Relaxed structures: C2/m Ni3Sn4(001) on Fm-3m SnF3(100)

3 cells of Ni3Sn4(001) on 2 of SnF3(100), with [130] along [001]; the film is strained by +1.3% and +1.2% in the plane and −0.9% along its normal. The learned potential PET-MAD placed the film on the substrate, for up to three pairs of terminations. DFT then relaxed up to 6 Å on each side of the interface, with the rest of the substrate held and the rest of the film rigid, and the same atoms of each slab alone.

The interface (60 F, 27 Ni and 56 Sn atoms), relaxed in r2SCAN+rVV10:
143
Lattice="6.1395 6.1395 0 -6.1395 6.1395 0 0 0 48" pbc="T T F"
F -0.054 0.199 6.601
F -0.054 6.338 6.601
F 1.417 4.397 8.221
F 1.417 10.536 8.221
F -1.433 4.386 8.257
Sn -3.058 8.767 8.284
Sn 3.082 8.767 8.284
F -1.433 10.525 8.257
Sn -0.009 5.793 8.43
Sn -0.009 11.933 8.43
F -4.74 7.168 8.892
F -1.421 7.159 8.93
F 1.4 7.168 8.892
F 4.718 7.159 8.93
F 0.011 5.295 10.352
F -3.071 9.187 10.426
F 3.069 9.187 10.426
F 0.011 11.434 10.352
Sn 0 0 12.456
F -1.668 1.667 12.456
F 1.668 1.667 12.456
Sn -3.07 3.07 12.456
Sn 3.07 3.07 12.456
F -4.472 4.472 12.456
F -1.667 4.472 12.456
F 1.667 4.472 12.456
F 4.472 4.472 12.456
Sn 0 6.14 12.456
F -1.667 7.807 12.456
F 1.667 7.807 12.456
F -3.07 3.07 14.439
F 3.07 3.07 14.439
F 0 0 14.814
F 0 6.14 14.814
Sn 0 0 16.797
F -1.402 1.402 16.797
F 1.402 1.402 16.797
Sn -3.07 3.07 16.797
Sn 3.07 3.07 16.797
F -4.737 4.737 16.797
F -1.402 4.737 16.797
F 1.402 4.737 16.797
F 4.737 4.737 16.797
Sn 0 6.14 16.797
F -1.402 7.542 16.797
F 1.402 7.542 16.797
F 0 0 18.78
F 0 6.14 18.78
F -3.07 3.07 19.155
F 3.07 3.07 19.155
Sn 0 0 21.138
F -1.667 1.667 21.138
F 1.667 1.667 21.138
Sn -3.07 3.07 21.138
Sn 3.07 3.07 21.138
F -4.472 4.472 21.138
F -1.667 4.472 21.138
F 1.667 4.472 21.138
F 4.472 4.472 21.138
Sn 0 6.14 21.138
F -1.667 7.807 21.138
F 1.667 7.807 21.138
F 3.045 3.054 23.133
F 3.067 9.207 23.076
F 1.342 6.083 23.455
F -5.07 6.526 23.472
F -0.593 8.091 23.991
F -0.924 10.821 23.955
F -1.025 5.305 24.625
F -1.174 1.332 24.862
Sn 0.371 6.603 25.049
Sn -5.994 6.02 25.1
Sn -2.065 9.309 25.051
F 1.354 10.725 25.627
F 1.739 7.87 25.681
Sn -2.369 3.206 25.883
F 1.129 5.317 26.372
F 4.93 5.261 26.386
F -5.042 7.213 26.376
F -0.961 7.368 26.366
Ni -1.446 3.21 28.295
Sn 0.188 5.194 28.535
Ni 4.814 5.273 28.48
Ni -1.319 7.316 28.468
Sn 0.191 1.247 28.554
Sn 0.311 9.373 28.576
Sn 3.199 3.217 28.941
Sn -2.975 5.301 28.885
Sn 3.161 7.293 28.888
Ni 0.866 3.227 29.945
Ni -5.271 5.322 29.927
Ni 0.865 7.268 29.913
Sn -1.569 3.228 30.878
Sn 4.603 5.265 30.922
Sn -1.533 7.322 30.917
Sn 1.339 5.267 31.511
Sn -4.795 7.326 31.517
Sn 1.324 9.364 31.487
Ni 3.025 3.224 31.627
Ni -3.121 5.266 31.597
Ni 3.016 7.325 31.601
Ni -2.688 3.219 33.254
Ni 3.452 5.266 33.254
Ni -2.688 7.312 33.254
Sn -0.966 1.175 33.361
Sn -0.966 5.268 33.361
Sn -0.966 9.361 33.361
Sn 1.871 3.226 33.99
Sn -4.268 5.272 33.99
Sn 1.871 7.319 33.99
Ni -0.491 3.239 34.925
Ni -0.49 7.332 34.925
Ni -0.491 11.425 34.925
Sn -2.851 3.257 35.864
Sn 3.289 5.303 35.864
Sn -2.851 7.35 35.864
Sn -0.008 1.215 36.488
Sn -0.008 5.308 36.488
Sn -0.008 9.401 36.488
Ni 1.71 3.264 36.6
Ni -4.429 5.31 36.6
Ni 1.71 7.357 36.6
Ni 2.125 5.308 38.221
Ni -4.014 7.354 38.221
Ni 2.125 9.401 38.221
Sn -2.337 5.307 38.387
Sn 3.803 7.353 38.387
Sn -2.337 9.4 38.387
Sn 0.542 3.261 38.899
Sn 0.542 7.354 38.899
Sn 0.542 11.447 38.899
Ni -1.862 3.26 39.932
Ni 4.278 5.306 39.932
Ni -1.862 7.353 39.932
Sn 1.942 5.306 40.959
Sn -4.198 7.352 40.959
Sn 1.942 9.399 40.959
Ni 0.337 3.26 41.333
Ni 0.337 7.353 41.333
Ni 0.337 11.446 41.333
Sn -1.226 5.309 41.398
Sn 4.913 7.355 41.398
Sn -1.226 9.402 41.398

The strained slab of C2/m Ni3Sn4(001) alone (27 Ni and 36 Sn atoms), relaxed in r2SCAN+rVV10:
63
Lattice="6.1395 6.1395 0 -6.1395 6.1395 0 0 0 26.88" pbc="T T F"
Sn 0.29 1.182 6.951
Ni -1.285 3.228 7.037
Sn 0.29 5.276 6.951
Ni 4.854 5.275 7.037
Ni -1.285 7.321 7.037
Sn 0.29 9.368 6.951
Sn -2.884 5.275 7.424
Sn 3.256 7.322 7.424
Sn -2.884 9.368 7.424
Ni 0.9 3.229 8.442
Ni -5.239 5.276 8.442
Ni 0.901 7.323 8.442
Sn -1.5 3.229 9.465
Sn 4.64 5.275 9.465
Sn -1.5 7.322 9.465
Sn 1.347 5.276 9.971
Sn -4.793 7.323 9.971
Sn 1.347 9.369 9.971
Ni 3.029 3.229 10.132
Ni -3.11 5.275 10.132
Ni 3.029 7.322 10.132
Ni -2.682 3.224 11.769
Ni 3.458 5.271 11.769
Ni -2.682 7.317 11.769
Sn -0.96 1.18 11.876
Sn -0.96 5.273 11.876
Sn -0.96 9.366 11.876
Sn 1.877 3.231 12.505
Sn -4.262 5.277 12.505
Sn 1.877 7.324 12.505
Ni -0.485 3.244 13.44
Ni -0.485 7.337 13.44
Ni -0.485 11.43 13.44
Sn -2.845 3.261 14.379
Sn 3.294 5.308 14.379
Sn -2.845 7.354 14.379
Sn -0.002 1.22 15.003
Sn -0.002 5.313 15.003
Sn -0.002 9.406 15.003
Ni 1.716 3.269 15.115
Ni -4.424 5.315 15.115
Ni 1.716 7.362 15.115
Ni 2.131 5.313 16.736
Ni -4.009 7.359 16.736
Ni 2.131 9.406 16.736
Sn -2.331 5.312 16.902
Sn 3.808 7.358 16.902
Sn -2.331 9.405 16.902
Sn 0.547 3.266 17.414
Sn 0.547 7.359 17.414
Sn 0.547 11.452 17.414
Ni -1.856 3.265 18.447
Ni 4.283 5.311 18.447
Ni -1.856 7.358 18.447
Sn 1.948 5.311 19.474
Sn -4.192 7.357 19.474
Sn 1.948 9.404 19.474
Ni 0.343 3.265 19.848
Ni 0.343 7.358 19.848
Ni 0.343 11.451 19.848
Sn -1.22 1.221 19.913
Sn -1.221 5.314 19.913
Sn -1.22 9.407 19.913
